Relaxed crystal structures

La4GaSi3 (Pmm2), relaxed in r2SCAN:
{"group": "Pmm2", "cell": {"a": 4.069, "b": 4.561, "c": 11.434}, "sites": [["La", "1a", 0, 0, 0], ["La", "1b", 0, 0.5, 0.4965], ["La", "1c", 0.5, 0, 0.2823], ["La", "1d", 0.5, 0.5, 0.7838], ["Ga", "1a", 0, 0, 0.7064], ["Si", "1b", 0, 0.5, 0.2058], ["Si", "1c", 0.5, 0, 0.5721], ["Si", "1d", 0.5, 0.5, 0.0761]]}
